Relaxed crystal structures

Na2BaAl4Si4 (I4/mmm), relaxed in r2SCAN:
{"group": "I4/mmm", "cell": {"a": 4.098, "c": 28.462}, "sites": [["Ba", "2a", 0, 0, 0], ["Na", "4e", 0, 0, 0.2856], ["Al", "8g", 0, 0.5, 0.1219], ["Si", "4e", 0, 0, 0.4309], ["Si", "4e", 0, 0, 0.1753]]}

CsNa2Si17 (Fd-3m), relaxed in r2SCAN:
{"group": "Fd-3m", "origin": 2, "cell": {"a": 14.757}, "sites": [["Cs", "8b", 0.375, 0.375, 0.375], ["Na", "16c", 0, 0, 0], ["Si", "8a", 0.125, 0.125, 0.125], ["Si", "32e", 0.2172, 0.2172, 0.2172], ["Si", "96g", 0.1823, 0.1823, 0.3701]]}
